Relaxed crystal structures

NaNbO3 (R-3), relaxed in optB86b-vdW:
{"group": "R-3", "cell": {"a": 5.353, "c": 15.57}, "sites": [["Na", "6c", 0, 0, 0.1415], ["Nb", "6c", 0, 0, 0.3515], ["O", "18f", 0.011, 0.3962, 0.9276]]}

NaSbO3 (R-3), relaxed in optB86b-vdW:
{"group": "R-3", "cell": {"a": 5.359, "c": 15.944}, "sites": [["Na", "6c", 0, 0, 0.1391], ["Sb", "6c", 0, 0, 0.3397], ["O", "18f", 0.0108, 0.3883, 0.9286]]}

ZnGeO3 (R-3), relaxed in optB86b-vdW:
{"group": "R-3", "cell": {"a": 5.008, "c": 13.895}, "sites": [["Zn", "6c", 0, 0, 0.1315], ["Ge", "6c", 0, 0, 0.3441], ["O", "18f", 0.0157, 0.3771, 0.9232]]}

TlSbO3 (R-3), relaxed in optB86b-vdW:
{"group": "R-3", "cell": {"a": 5.39, "c": 21.242}, "sites": [["Tl", "6c", 0, 0, 0.1242], ["Sb", "6c", 0, 0, 0.3336], ["O", "18f", -0.0003, 0.3829, 0.0531]]}

MgTiO3 (R-3), relaxed in optB86b-vdW:
{"group": "R-3", "cell": {"a": 5.069, "c": 13.915}, "sites": [["Mg", "6c", 0, 0, 0.1451], ["Ti", "6c", 0, 0, 0.3561], ["O", "18f", 0.0175, 0.3716, 0.92]]}

CdGeO3 (R-3), relaxed in optB86b-vdW:
{"group": "R-3", "cell": {"a": 5.151, "c": 15.019}, "sites": [["Cd", "6c", 0, 0, 0.1325], ["Ge", "6c", 0, 0, 0.3408], ["O", "18f", 0.0109, 0.3938, 0.9282]]}

LiNbO3 (R-3), relaxed in optB86b-vdW:
{"group": "R-3", "cell": {"a": 5.212, "c": 14.204}, "sites": [["Li", "6c", 0, 0, 0.1424], ["Nb", "6c", 0, 0, 0.3559], ["O", "18f", 0.0269, 0.317, 0.2552]]}

MgGeO3 (R-3), relaxed in optB86b-vdW:
{"group": "R-3", "cell": {"a": 4.981, "c": 13.804}, "sites": [["Mg", "6c", 0, 0, 0.1412], ["Ge", "6c", 0, 0, 0.3469], ["O", "18f", 0.0183, 0.376, 0.9222]]}

CaSnO3 (R-3), relaxed in optB86b-vdW:
{"group": "R-3", "cell": {"a": 5.53, "c": 15.265}, "sites": [["Ca", "6c", 0, 0, 0.1374], ["Sn", "6c", 0, 0, 0.3464], ["O", "18f", 0.0207, 0.3879, 0.9232]]}

KSbO3 (R-3), relaxed in optB86b-vdW:
{"group": "R-3", "cell": {"a": 5.442, "c": 18.222}, "sites": [["K", "6c", 0, 0, 0.1413], ["Sb", "6c", 0, 0, 0.3363], ["O", "18f", 0.0053, 0.4003, 0.9365]]}

LiSbO3 (R-3), relaxed in optB86b-vdW:
{"group": "R-3", "cell": {"a": 5.247, "c": 14.418}, "sites": [["Li", "6c", 0, 0, 0.1311], ["Sb", "6c", 0, 0, 0.3424], ["O", "18f", 0.0151, 0.3714, 0.9225]]}
